Relaxed structures: C2/c Pd5B2(100) on R-3m GeSb2Te4(0001)

4 cells of Pd5B2(100) on 7 of GeSb2Te4(0001), with [02-1] along [41-50]; the film is strained by +2.9% and −1.7% in the plane and −0.1% along its normal. The learned potential PET-MAD placed the film on the substrate, for up to three pairs of terminations. DFT then relaxed up to 6 Å on each side of the interface, with the rest of the substrate held and the rest of the film rigid, and the same atoms of each slab alone.

The interface (32 B, 14 Ge, 80 Pd, 28 Sb and 56 Te atoms), relaxed in r2SCAN+rVV10:
210
Lattice="-2.1299 11.0674 0 -8.5197 -7.3783 0 0 0 51.2" pbc="T T F"
Te -8.518 -4.918 6.752
Te -6.388 -1.229 6.752
Te -2.128 -1.229 6.752
Te -8.518 2.46 6.752
Te -4.258 2.46 6.752
Te -6.388 6.149 6.752
Te -2.128 6.149 6.752
Sb -8.514 -2.457 8.451
Sb -4.254 -2.457 8.451
Sb -6.384 1.232 8.451
Sb -2.124 1.232 8.451
Sb -8.514 4.921 8.451
Sb -4.254 4.921 8.451
Sb -2.124 8.61 8.451
Te -8.518 -7.376 10.461
Te -6.388 -3.687 10.461
Te -8.518 0.002 10.461
Te -4.258 0.002 10.461
Te -6.388 3.691 10.461
Te -2.129 3.692 10.461
Te -4.259 7.381 10.461
Ge -8.52 -4.919 12.118
Ge -6.39 -1.23 12.118
Ge -2.13 -1.23 12.118
Ge -8.52 2.459 12.118
Ge -4.26 2.459 12.118
Ge -6.39 6.148 12.118
Ge -2.13 6.149 12.118
Te -8.52 -2.459 13.807
Te -4.26 -2.459 13.807
Te -6.39 1.23 13.807
Te -2.13 1.23 13.807
Te -8.52 4.919 13.807
Te -4.26 4.919 13.807
Te -2.13 8.608 13.807
Sb -6.39 -3.689 15.816
Sb -8.52 0 15.816
Sb -4.26 0 15.816
Sb 0 0 15.816
Sb -6.39 3.689 15.816
Sb -2.13 3.689 15.816
Sb -4.26 7.378 15.816
Te -8.52 -4.919 17.515
Te -6.39 -1.23 17.515
Te -2.13 -1.23 17.515
Te -8.52 2.459 17.515
Te -4.26 2.459 17.515
Te -6.39 6.148 17.515
Te -2.13 6.149 17.515
Te -8.52 -2.459 20.471
Te -4.26 -2.459 20.471
Te -6.39 1.23 20.471
Te -2.13 1.23 20.471
Te -8.52 4.919 20.471
Te -4.26 4.919 20.471
Te -2.13 8.608 20.471
Sb -6.39 -3.689 22.171
Sb -8.52 0 22.171
Sb -4.26 0 22.171
Sb 0 0 22.171
Sb -6.39 3.689 22.171
Sb -2.13 3.689 22.171
Sb -4.26 7.378 22.171
Te -8.52 -4.919 24.179
Te -6.39 -1.23 24.179
Te -2.13 -1.23 24.179
Te -8.52 2.459 24.179
Te -4.26 2.459 24.179
Te -6.39 6.148 24.179
Te -2.13 6.149 24.179
Ge -8.52 -2.459 25.868
Ge -4.26 -2.459 25.868
Ge -6.39 1.23 25.868
Ge -2.13 1.23 25.868
Ge -8.52 4.919 25.868
Ge -4.26 4.919 25.868
Ge -2.13 8.608 25.868
Te -4.312 7.386 27.448
Te -6.367 -3.606 27.54
Te -8.564 -0.006 27.515
Te -2.096 3.695 27.461
Te -2.136 10.943 27.529
Te -4.255 0.016 27.638
Te -6.286 3.742 27.565
Sb -8.572 -4.991 29.244
Sb -6.473 -1.151 29.445
Sb -8.514 2.519 29.411
Sb -6.359 6.073 29.468
Sb -4.001 2.251 29.641
Sb -2.354 6.284 29.58
Te -8.785 -2.642 30.936
Te -8.555 4.9 31.143
Te -1.827 1.103 31.36
Te -6.111 1.365 31.404
Te -4.369 4.968 31.447
Sb -4.488 8.955 31.532
Te -9.535 0.785 31.56
Te -5.201 -2.729 31.687
Pd -3.612 1.956 33.128
Pd -0.968 3.206 33.096
Pd -6.714 5.6 33.124
Pd -7.776 -1.776 33.215
Pd -5.219 -0.453 33.154
Pd -8.431 3.209 33.189
Pd -4.078 6.91 33.236
Pd -2.515 9.336 33.276
Pd -2.983 -1.766 34.238
Pd -7.201 -5.479 34.314
Pd -5.598 -3.076 34.343
Pd -8.797 0.637 34.311
Pd -1.37 0.702 34.28
Pd -6.161 1.899 34.291
Pd -4.529 4.351 34.305
Pd -1.837 5.54 34.349
B -7.863 -3.474 34.536
B -2.629 3.458 34.503
B -6.75 3.917 34.527
B -6.888 -0.231 34.605
B -3.548 0.249 34.551
B -10.101 3.534 34.608
B -5.794 7.138 34.582
B -2.426 7.553 34.676
Pd -3.419 1.972 35.83
Pd -0.905 3.339 35.826
Pd -6.588 5.642 35.834
Pd -7.64 -1.758 35.878
Pd -5.137 -0.311 35.854
Pd -8.336 3.36 35.86
Pd -4.088 7.1 35.902
Pd -2.291 9.343 35.916
Pd -8.54 -6.495 36.728
Pd -6.796 -4.224 36.739
Pd -4.288 -2.798 36.735
Pd -2.525 -0.51 36.714
Pd -7.466 0.875 36.731
Pd -5.725 3.183 36.728
Pd -3.214 4.581 36.731
Pd -1.471 6.846 36.742
B -4.188 -1.024 37.931
B -8.215 -0.698 37.944
B -7.38 2.651 37.945
B -7.159 6.695 37.944
B -8.455 -4.723 37.962
B -3.964 3.018 37.952
B -3.146 6.351 37.955
B -2.893 10.38 37.955
Pd -8.996 -2.72 38.284
Pd -6.3 -1.5 38.305
Pd -4.726 0.985 38.291
Pd -9.486 2.192 38.312
Pd -2.052 2.183 38.274
Pd -7.916 4.667 38.29
Pd -5.251 5.869 38.298
Pd -3.664 8.368 38.319
Pd -8.397 -6.453 39.429
Pd -6.733 -4.08 39.426
Pd -4.137 -2.764 39.429
Pd -2.473 -0.39 39.426
Pd -7.332 0.925 39.429
Pd -5.668 3.299 39.426
Pd -3.072 4.614 39.429
Pd -1.408 6.988 39.426
Pd -7.778 -1.609 40.702
Pd -5.045 -0.459 40.702
Pd -3.518 2.08 40.702
Pd -8.24 3.23 40.702
Pd -0.785 3.23 40.702
Pd -6.713 5.769 40.702
Pd -3.98 6.919 40.702
Pd -2.453 9.458 40.702
B -5.855 -2.488 40.792
B -2.449 -2.122 40.803
B -9.05 1.202 40.792
B -1.595 1.202 40.792
B -5.644 1.567 40.803
B -4.79 4.891 40.792
B -8.839 5.256 40.803
B -1.384 5.256 40.803
Pd -8.289 -6.437 42.082
Pd -6.699 -3.962 42.078
Pd -4.029 -2.748 42.082
Pd -2.44 -0.273 42.078
Pd -7.224 0.941 42.082
Pd -5.635 3.416 42.078
Pd -2.964 4.63 42.082
Pd -1.375 7.105 42.078
Pd -8.925 -2.636 43.26
Pd -6.225 -1.45 43.262
Pd -4.665 1.053 43.26
Pd -9.419 2.239 43.262
Pd -1.965 2.24 43.262
Pd -7.86 4.743 43.26
Pd -5.16 5.929 43.262
Pd -3.6 8.432 43.26
B -7.075 -3.153 44.055
B -6.47 0.454 44.058
B -2.815 0.536 44.055
B -9.665 4.143 44.058
B -2.21 4.143 44.058
B -6.01 4.225 44.055
B -5.405 7.832 44.058
B -1.75 7.914 44.055
Pd -8.013 -4.959 44.511
Pd -5.199 -3.907 44.51
Pd -3.754 -1.27 44.511
Pd -8.394 -0.218 44.51
Pd -0.939 -0.218 44.51
Pd -6.948 2.419 44.511
Pd -4.134 3.471 44.51
Pd -2.689 6.108 44.511

The strained slab of C2/c Pd5B2(100) alone (32 B and 80 Pd atoms), relaxed in r2SCAN+rVV10:
112
Lattice="-2.1299 11.0674 0 -8.5197 -7.3783 0 0 0 25.6" pbc="T T F"
Pd -7.851 -1.822 7.143
Pd -5.254 -0.522 7.148
Pd -3.591 1.867 7.143
Pd -8.449 3.167 7.148
Pd -0.994 3.167 7.148
Pd -6.786 5.556 7.143
Pd -4.189 6.856 7.148
Pd -2.526 9.245 7.143
Pd -7.244 -5.507 8.224
Pd -5.623 -3.083 8.226
Pd -2.984 -1.818 8.224
Pd -8.818 0.606 8.226
Pd -1.363 0.606 8.226
Pd -6.179 1.871 8.224
Pd -4.558 4.296 8.226
Pd -1.919 5.56 8.224
B -7.84 -3.492 8.399
B -6.908 -0.254 8.388
B -3.58 0.197 8.399
B -10.103 3.435 8.388
B -2.648 3.435 8.388
B -6.775 3.887 8.399
B -5.843 7.124 8.388
B -2.515 7.576 8.399
Pd -7.591 -1.725 9.784
Pd -5.133 -0.263 9.793
Pd -3.331 1.964 9.785
Pd -8.328 3.426 9.793
Pd -0.874 3.426 9.793
Pd -6.526 5.653 9.784
Pd -4.069 7.115 9.793
Pd -2.267 9.342 9.784
Pd -8.548 -6.475 10.638
Pd -6.777 -4.221 10.637
Pd -4.288 -2.786 10.638
Pd -2.517 -0.532 10.637
Pd -7.483 0.903 10.638
Pd -5.712 3.157 10.637
Pd -3.223 4.593 10.638
Pd -1.452 6.846 10.637
B -8.449 -4.701 11.825
B -4.189 -1.012 11.825
B -8.205 -0.677 11.828
B -7.384 2.677 11.826
B -3.945 3.012 11.828
B -3.124 6.366 11.825
B -7.14 6.702 11.828
B -2.88 10.391 11.828
Pd -8.949 -2.687 12.216
Pd -6.281 -1.466 12.211
Pd -4.689 1.002 12.216
Pd -9.476 2.224 12.211
Pd -2.021 2.224 12.211
Pd -7.884 4.692 12.216
Pd -5.216 5.913 12.211
Pd -3.624 8.381 12.216
Pd -8.361 -6.415 13.336
Pd -6.696 -4.042 13.333
Pd -4.101 -2.726 13.336
Pd -2.436 -0.353 13.333
Pd -7.296 0.963 13.336
Pd -5.631 3.336 13.333
Pd -3.036 4.652 13.336
Pd -1.371 7.025 13.333
Pd -7.741 -1.572 14.609
Pd -5.009 -0.422 14.61
Pd -3.482 2.118 14.609
Pd -8.204 3.267 14.61
Pd -0.749 3.267 14.61
Pd -6.676 5.807 14.609
Pd -3.944 6.956 14.61
Pd -2.417 9.496 14.609
B -6.673 -5.774 14.71
B -5.819 -2.45 14.7
B -2.413 -2.085 14.71
B -9.014 1.239 14.7
B -1.559 1.239 14.7
B -5.607 1.604 14.71
B -4.754 4.928 14.7
B -1.348 5.293 14.71
Pd -8.253 -6.4 15.989
Pd -6.663 -3.925 15.985
Pd -3.993 -2.711 15.989
Pd -9.858 -0.236 15.985
Pd -2.403 -0.236 15.985
Pd -7.188 0.979 15.989
Pd -5.598 3.453 15.985
Pd -2.928 4.668 15.989
Pd -8.888 -2.598 17.167
Pd -6.188 -1.412 17.169
Pd -4.629 1.091 17.167
Pd -9.383 2.277 17.169
Pd -1.928 2.277 17.169
Pd -7.824 4.78 17.167
Pd -5.123 5.966 17.169
Pd -3.564 8.469 17.167
B -7.038 -3.116 17.962
B -6.433 0.492 17.965
B -2.779 0.573 17.962
B -9.628 4.181 17.965
B -2.174 4.181 17.965
B -5.973 4.262 17.962
B -5.369 7.87 17.965
B -1.714 7.952 17.962
Pd -7.977 -4.922 18.418
Pd -5.162 -3.87 18.417
Pd -3.717 -1.232 18.418
Pd -8.357 -0.181 18.417
Pd -0.903 -0.181 18.417
Pd -6.912 2.457 18.418
Pd -4.098 3.508 18.417
Pd -2.652 6.146 18.418

The interface (32 B, 14 Ge, 80 Pd, 28 Sb and 56 Te atoms), relaxed in r2SCAN+rVV10:
210
Lattice="-2.1299 11.0674 0 -8.5197 -7.3783 0 0 0 51.2" pbc="T T F"
Te -8.518 -4.918 6.617
Te -6.388 -1.229 6.617
Te -2.128 -1.229 6.617
Te -8.518 2.46 6.617
Te -4.258 2.46 6.617
Te -6.388 6.149 6.617
Te -2.128 6.149 6.617
Sb -8.514 -2.457 8.317
Sb -4.254 -2.457 8.317
Sb -6.384 1.232 8.317
Sb -2.124 1.232 8.317
Sb -8.514 4.921 8.317
Sb -4.254 4.921 8.317
Sb -2.124 8.61 8.317
Te -8.518 -7.376 10.327
Te -6.388 -3.687 10.327
Te -8.518 0.002 10.327
Te -4.258 0.002 10.327
Te -6.388 3.691 10.327
Te -2.129 3.692 10.327
Te -4.259 7.381 10.327
Ge -8.52 -4.919 11.983
Ge -6.39 -1.23 11.983
Ge -2.13 -1.23 11.983
Ge -8.52 2.459 11.983
Ge -4.26 2.459 11.983
Ge -6.39 6.148 11.983
Ge -2.13 6.149 11.983
Te -8.52 -2.459 13.672
Te -4.26 -2.459 13.672
Te -6.39 1.23 13.672
Te -2.13 1.23 13.672
Te -8.52 4.919 13.672
Te -4.26 4.919 13.672
Te -2.13 8.608 13.672
Sb -6.39 -3.689 15.681
Sb -8.52 0 15.681
Sb -4.26 0 15.681
Sb 0 0 15.681
Sb -6.39 3.689 15.681
Sb -2.13 3.689 15.681
Sb -4.26 7.378 15.681
Te -8.52 -4.919 17.381
Te -6.39 -1.23 17.381
Te -2.13 -1.23 17.381
Te -8.52 2.459 17.381
Te -4.26 2.459 17.381
Te -6.39 6.148 17.381
Te -2.13 6.149 17.381
Te -8.52 -2.459 20.336
Te -4.26 -2.459 20.336
Te -6.39 1.23 20.336
Te -2.13 1.23 20.336
Te -8.52 4.919 20.336
Te -4.26 4.919 20.336
Te -2.13 8.608 20.336
Sb -6.39 -3.689 22.036
Sb -8.52 0 22.036
Sb -4.26 0 22.036
Sb 0 0 22.036
Sb -6.39 3.689 22.036
Sb -2.13 3.689 22.036
Sb -4.26 7.378 22.036
Te -8.52 -4.919 24.044
Te -6.39 -1.23 24.044
Te -2.13 -1.23 24.044
Te -8.52 2.459 24.044
Te -4.26 2.459 24.044
Te -6.39 6.148 24.044
Te -2.13 6.149 24.044
Ge -8.52 -2.459 25.733
Ge -4.26 -2.459 25.733
Ge -6.39 1.23 25.733
Ge -2.13 1.23 25.733
Ge -8.52 4.919 25.733
Ge -4.26 4.919 25.733
Ge -2.13 8.608 25.733
Te -4.223 7.335 27.242
Te -0.04 0.012 27.304
Te -6.306 -3.639 27.404
Te -4.243 -0.042 27.398
Te -2.161 3.669 27.423
Te -8.608 0.035 27.471
Te -6.42 3.727 27.479
Sb -8.379 -4.984 29.185
Sb -6.402 -1.227 29.272
Sb -4.265 2.374 29.28
Sb -2.126 6.24 29.326
Sb -8.478 2.786 29.425
Sb -2.245 -1.727 29.64
Te -1.944 1.029 30.768
Te -8.522 -2.513 30.904
Sb -5.452 6.513 30.903
Te -6.611 1.332 31.045
Te -8.579 5.073 31.425
Te -2.135 8.474 31.429
Te -4.568 -1.381 31.722
Te -3.807 4.259 31.695
Pd -4.656 -3.676 33.017
Pd -0.219 0.774 32.972
Pd -8.435 2.795 32.958
Pd -1.522 5.578 33.046
Pd -3.927 7.24 33.022
Pd -7.063 -2.001 33.069
Pd -3.173 0.891 33.093
Pd -5.524 2.637 33.07
B -8.487 -0.905 34.339
Pd -9.974 0.75 34.336
B -1.572 1.815 34.319
B -10.158 2.869 34.331
Pd -3.055 3.47 34.349
Pd -8.378 5.343 34.279
Pd -8.653 -3.998 34.393
B -6.487 -3.639 34.435
Pd -1.697 -1.232 34.406
Pd -4.655 -1.135 34.448
Pd -7.05 0.634 34.375
B -6.894 3.712 34.391
Pd -5.442 5.243 34.367
B -5.264 8.28 34.415
B -4.884 0.967 34.487
B -3.234 5.573 34.506
Pd -4.684 -3.614 35.706
Pd -7.13 -2.012 35.723
Pd -0.199 0.746 35.675
Pd -3.067 1.038 35.728
Pd -5.529 2.607 35.727
Pd -8.419 2.869 35.674
Pd -1.456 5.652 35.708
Pd -3.908 7.197 35.713
Pd -7.109 -4.532 36.831
Pd -3.892 4.707 36.843
Pd -6.862 4.82 36.838
Pd -3.113 -1.641 36.862
Pd -5.501 0.102 36.851
Pd -8.442 0.228 36.869
Pd -1.519 2.985 36.867
Pd -2.303 9.326 36.857
B -8.571 -2.936 37.208
B -5.254 -1.96 37.186
B -1.656 -0.161 37.186
B -6.975 1.683 37.209
B -3.65 2.659 37.214
B -8.993 4.482 37.186
B -5.383 6.257 37.236
B -2.052 7.278 37.215
Pd -8.608 -6.684 38.381
Pd -4.558 -3.6 38.382
Pd -7.011 -2.073 38.381
Pd -2.961 1.012 38.382
Pd -5.413 2.539 38.381
Pd -8.286 2.856 38.382
Pd -1.363 5.623 38.382
Pd -3.816 7.15 38.381
Pd -8.682 -4.076 39.324
Pd -1.76 -1.309 39.324
Pd -4.634 -0.993 39.324
Pd -7.085 0.536 39.324
Pd -9.959 0.852 39.324
Pd -3.037 3.619 39.324
Pd -5.488 5.147 39.324
Pd -8.362 5.463 39.324
B -7.963 -5.714 40.502
B -6.365 -1.103 40.502
B -3.053 -0.147 40.496
B -8.378 1.697 40.496
B -4.768 3.509 40.502
B -1.456 4.464 40.496
B -6.781 6.309 40.496
B -3.17 8.12 40.502
Pd -6.079 -3.152 40.876
Pd -8.481 -1.485 40.875
Pd -1.559 1.281 40.875
Pd -4.482 1.46 40.876
Pd -6.884 3.126 40.875
Pd -9.807 3.304 40.876
Pd -2.885 6.071 40.876
Pd -5.286 7.737 40.875
Pd -8.5 -4.142 41.987
Pd -4.448 -1.054 41.986
Pd -6.902 0.469 41.987
Pd -9.773 0.791 41.986
Pd -2.851 3.557 41.986
Pd -5.305 5.081 41.987
Pd -8.176 5.402 41.986
Pd -3.708 9.692 41.987
Pd -8.536 -6.627 43.371
B -6.742 -4.112 43.407
Pd -4.538 -3.694 43.367
B -3.088 -2.168 43.404
Pd -6.939 -2.015 43.371
B -8.412 -0.324 43.404
B -5.145 0.499 43.407
Pd -2.941 0.917 43.367
B -1.49 2.443 43.404
Pd -5.341 2.596 43.371
Pd -8.266 2.762 43.367
B -6.815 4.288 43.404
B -3.547 5.111 43.407
Pd -1.344 5.528 43.367
Pd -3.744 7.207 43.371
B -1.95 9.722 43.407
Pd -8.512 -4.09 44.627
Pd -1.59 -1.323 44.627
Pd -4.492 -1.094 44.627
Pd -6.915 0.522 44.627
Pd -9.817 0.75 44.627
Pd -2.895 3.517 44.627
Pd -5.317 5.133 44.627
Pd -8.22 5.362 44.627

The strained slab of C2/c Pd5B2(100) alone (32 B and 80 Pd atoms), relaxed in r2SCAN+rVV10:
112
Lattice="-2.1299 11.0674 0 -8.5197 -7.3783 0 0 0 25.6" pbc="T T F"
Pd -4.666 -3.628 7.031
Pd -7.085 -2.004 7.031
Pd -0.162 0.763 7.031
Pd -3.068 0.983 7.031
Pd -5.486 2.608 7.031
Pd -8.393 2.828 7.031
Pd -1.472 5.595 7.031
Pd -3.889 7.219 7.031
B -6.44 -3.614 8.249
B -8.486 -0.916 8.245
B -4.842 0.997 8.249
B -1.564 1.851 8.245
B -10.167 2.841 8.25
B -6.889 3.695 8.245
B -5.291 8.307 8.245
Pd -8.63 -4.012 8.326
Pd -1.708 -1.246 8.327
Pd -4.636 -1.092 8.326
Pd -7.033 0.599 8.327
Pd -9.961 0.752 8.325
Pd -3.039 3.519 8.325
Pd -5.435 5.21 8.327
Pd -8.363 5.364 8.325
B -3.245 5.608 8.25
Pd -4.682 -3.564 9.665
Pd -7.136 -2.039 9.665
Pd -0.215 0.728 9.665
Pd -3.085 1.048 9.665
Pd -5.54 2.572 9.665
Pd -8.41 2.893 9.665
Pd -1.487 5.659 9.665
Pd -3.942 7.184 9.665
Pd -7.091 -4.543 10.81
Pd -3.098 -1.623 10.811
Pd -5.493 0.069 10.81
Pd -8.422 0.221 10.811
Pd -1.5 2.988 10.811
Pd -3.896 4.68 10.81
Pd -6.825 4.833 10.811
Pd -2.298 9.292 10.81
B -8.551 -2.925 11.126
B -5.245 -1.99 11.124
B -1.629 -0.158 11.126
B -6.954 1.686 11.126
B -3.647 2.622 11.125
B -8.972 4.466 11.125
B -5.356 6.298 11.126
B -2.05 7.233 11.125
Pd -8.572 -6.703 12.33
Pd -4.523 -3.618 12.33
Pd -6.975 -2.091 12.33
Pd -2.925 0.993 12.33
Pd -5.378 2.52 12.33
Pd -8.25 2.838 12.33
Pd -1.328 5.605 12.33
Pd -3.78 7.132 12.33
Pd -8.647 -4.094 13.272
Pd -1.725 -1.327 13.272
Pd -4.599 -1.011 13.273
Pd -7.05 0.517 13.272
Pd -9.924 0.833 13.273
Pd -3.001 3.6 13.273
Pd -5.452 5.129 13.272
Pd -8.326 5.445 13.273
B -7.927 -5.732 14.45
B -6.33 -1.121 14.45
B -3.018 -0.165 14.444
B -8.343 1.679 14.444
B -4.732 3.49 14.45
B -1.42 4.446 14.444
B -6.745 6.29 14.444
B -3.135 8.102 14.45
Pd -6.044 -3.17 14.824
Pd -8.446 -1.504 14.823
Pd -1.523 1.263 14.823
Pd -4.447 1.441 14.824
Pd -6.848 3.108 14.823
Pd -9.771 3.286 14.824
Pd -2.849 6.053 14.824
Pd -5.251 7.719 14.823
Pd -8.464 -4.161 15.935
Pd -4.413 -1.072 15.935
Pd -6.867 0.451 15.935
Pd -9.738 0.772 15.935
Pd -2.815 3.539 15.935
Pd -5.269 5.062 15.935
Pd -8.14 5.384 15.935
Pd -3.672 9.674 15.935
Pd -8.501 -6.645 17.32
Pd -4.503 -3.713 17.316
Pd -6.903 -2.034 17.32
Pd -2.906 0.899 17.316
Pd -5.306 2.578 17.32
Pd -8.23 2.743 17.316
Pd -1.308 5.51 17.316
Pd -3.708 7.189 17.32
B -6.707 -4.13 17.356
B -3.052 -2.187 17.352
B -8.377 -0.342 17.352
B -5.109 0.481 17.356
B -1.455 2.425 17.352
B -6.78 4.269 17.352
B -3.512 5.092 17.356
B -1.915 9.704 17.356
Pd -8.477 -4.108 18.576
Pd -1.555 -1.341 18.576
Pd -4.457 -1.113 18.576
Pd -6.88 0.503 18.576
Pd -9.782 0.732 18.576
Pd -2.859 3.499 18.576
Pd -5.282 5.115 18.576
Pd -8.184 5.343 18.576

The interface (32 B, 14 Ge, 80 Pd, 28 Sb and 56 Te atoms), relaxed in r2SCAN+rVV10:
210
Lattice="-2.1299 11.0674 0 -8.5197 -7.3783 0 0 0 51.2" pbc="T T F"
Te -8.518 -4.918 6.508
Te -6.388 -1.229 6.508
Te -2.128 -1.229 6.508
Te -8.518 2.46 6.508
Te -4.258 2.46 6.508
Te -6.388 6.149 6.508
Te -2.128 6.149 6.508
Sb -8.514 -2.457 8.207
Sb -4.254 -2.457 8.207
Sb -6.384 1.232 8.207
Sb -2.124 1.232 8.207
Sb -8.514 4.921 8.207
Sb -4.254 4.921 8.207
Sb -2.124 8.61 8.207
Te -8.518 -7.376 10.217
Te -6.388 -3.687 10.217
Te -8.518 0.002 10.217
Te -4.258 0.002 10.217
Te -6.388 3.691 10.217
Te -2.129 3.692 10.217
Te -4.259 7.381 10.217
Ge -8.52 -4.919 11.873
Ge -6.39 -1.23 11.873
Ge -2.13 -1.23 11.873
Ge -8.52 2.459 11.873
Ge -4.26 2.459 11.873
Ge -6.39 6.148 11.873
Ge -2.13 6.149 11.873
Te -8.52 -2.459 13.562
Te -4.26 -2.459 13.562
Te -6.39 1.23 13.562
Te -2.13 1.23 13.562
Te -8.52 4.919 13.562
Te -4.26 4.919 13.562
Te -2.13 8.608 13.562
Sb -6.39 -3.689 15.571
Sb -8.52 0 15.571
Sb -4.26 0 15.571
Sb 0 0 15.571
Sb -6.39 3.689 15.571
Sb -2.13 3.689 15.571
Sb -4.26 7.378 15.571
Te -8.52 -4.919 17.271
Te -6.39 -1.23 17.271
Te -2.13 -1.23 17.271
Te -8.52 2.459 17.271
Te -4.26 2.459 17.271
Te -6.39 6.148 17.271
Te -2.13 6.149 17.271
Te -8.52 -2.459 20.226
Te -4.26 -2.459 20.226
Te -6.39 1.23 20.226
Te -2.13 1.23 20.226
Te -8.52 4.919 20.226
Te -4.26 4.919 20.226
Te -2.13 8.608 20.226
Sb -6.39 -3.689 21.926
Sb -8.52 0 21.926
Sb -4.26 0 21.926
Sb 0 0 21.926
Sb -6.39 3.689 21.926
Sb -2.13 3.689 21.926
Sb -4.26 7.378 21.926
Te -8.52 -4.919 23.934
Te -6.39 -1.23 23.934
Te -2.13 -1.23 23.934
Te -8.52 2.459 23.934
Te -4.26 2.459 23.934
Te -6.39 6.148 23.934
Te -2.13 6.149 23.934
Ge -8.52 -2.459 25.623
Ge -4.26 -2.459 25.623
Ge -6.39 1.23 25.623
Ge -2.13 1.23 25.623
Ge -8.52 4.919 25.623
Ge -4.26 4.919 25.623
Ge -2.13 8.608 25.623
Te -6.356 -3.704 27.31
Te -8.489 0.014 27.33
Te -4.227 0.017 27.259
Te -6.372 3.693 27.303
Te -2.11 3.709 27.259
Te -4.293 7.386 27.259
Te -2.135 11.042 27.294
Sb -4.299 2.487 29.224
Sb -2.234 6.149 29.247
Sb -8.485 -4.994 29.327
Sb -6.304 -1.317 29.27
Sb -8.563 2.407 29.25
Sb -6.456 6.181 29.329
Sb -2.187 -1.245 29.394
Te -8.527 -2.42 30.837
Te -6.317 1.201 30.944
Te -2.172 1.207 31.035
Te -2.105 8.637 31.015
Te -4.231 4.942 31.087
Te -8.519 4.998 31.097
Te -4.237 -2.567 31.273
Pd -5.893 -4.322 33.24
Pd -4.313 0.326 33.214
Pd -5.049 6.744 33.199
Pd -8.282 -2.452 33.398
Pd -1.345 0.331 33.38
Pd -9.686 2.112 33.37
Pd -6.666 2.165 33.362
Pd -2.754 4.895 33.355
B -6.268 -2.366 33.922
B -2.83 -0.998 33.926
B -8.132 0.79 33.923
B -4.638 2.256 33.938
B -1.216 3.552 33.923
B -9.96 4.095 33.916
B -6.519 5.434 33.92
B -3.043 6.874 33.923
Pd -8.303 -5.114 34.689
Pd -4.34 -2.181 34.66
Pd -6.715 -0.507 34.706
Pd -9.662 -0.347 34.724
Pd -2.742 2.428 34.725
Pd -5.159 4.099 34.734
Pd -8.053 4.283 34.708
Pd -3.585 8.704 34.69
Pd -6.712 -3.139 35.828
Pd -2.705 -0.138 35.842
Pd -5.118 1.477 35.837
Pd -8.026 1.715 35.829
Pd -10.453 3.323 35.831
Pd -1.105 4.466 35.84
Pd -3.528 6.099 35.834
Pd -6.412 6.347 35.815
B -6.725 0.61 37.144
B -5.126 5.221 37.135
Pd -6.81 -5.601 37.232
B -8.319 -3.998 37.16
B -5.017 -3.075 37.162
Pd -5.213 -0.991 37.232
Pd -8.167 -0.912 37.243
B -3.415 1.541 37.169
Pd -1.24 1.853 37.234
B -8.747 3.381 37.154
Pd -3.614 3.627 37.237
B -1.822 6.147 37.157
Pd -2.018 8.237 37.226
Pd -4.975 8.315 37.246
B -3.527 9.83 37.152
Pd -6.573 3.706 37.255
Pd -6.824 -3.115 38.499
Pd -2.8 -0.09 38.502
Pd -5.227 1.496 38.499
Pd -8.125 1.755 38.502
Pd -10.552 3.341 38.499
Pd -1.203 4.521 38.502
Pd -3.63 6.107 38.499
Pd -6.528 6.366 38.502
Pd -8.327 -5.071 39.717
Pd -4.355 -2.221 39.718
Pd -6.73 -0.459 39.717
Pd -9.679 -0.376 39.718
Pd -2.757 2.391 39.718
Pd -8.082 4.235 39.718
Pd -5.133 4.152 39.717
Pd -3.535 8.763 39.717
B -6.184 -4.736 39.973
B -8.208 -1.968 39.961
B -4.586 -0.124 39.973
B -1.286 0.799 39.961
B -9.911 1.72 39.973
B -6.611 2.644 39.961
B -2.989 4.487 39.973
B -5.013 7.255 39.961
Pd -6.908 -3.117 41.194
Pd -2.85 -0.017 41.196
Pd -5.311 1.494 41.194
Pd -8.175 1.828 41.196
Pd -1.253 4.594 41.196
Pd -3.713 6.106 41.194
Pd -6.578 6.439 41.196
Pd -2.116 10.717 41.194
Pd -6.838 -5.739 42.101
Pd -5.241 -1.128 42.101
Pd -8.098 -0.765 42.104
Pd -1.175 2.002 42.104
Pd -3.643 3.484 42.101
Pd -6.5 3.846 42.104
Pd -2.046 8.095 42.101
Pd -4.903 8.458 42.104
B -8.449 -6.453 43.475
B -6.851 -1.842 43.475
B -3.598 -1.059 43.479
B -8.923 0.785 43.479
B -5.254 2.77 43.475
B -2.001 3.552 43.479
B -7.325 5.397 43.479
B -3.656 7.381 43.475
Pd -5.389 -3.571 43.622
Pd -8.3 -3.371 43.624
Pd -1.378 -0.604 43.624
Pd -3.792 1.04 43.622
Pd -6.703 1.24 43.624
Pd -9.117 2.885 43.622
Pd -2.194 5.651 43.622
Pd -5.106 5.852 43.624
Pd -7.005 -5.632 44.748
Pd -5.408 -1.021 44.748
Pd -3.811 3.59 44.748
Pd -2.213 8.202 44.748
Pd -8.295 -0.754 44.75
Pd -1.373 2.013 44.75
Pd -6.697 3.857 44.75
Pd -5.1 8.469 44.75
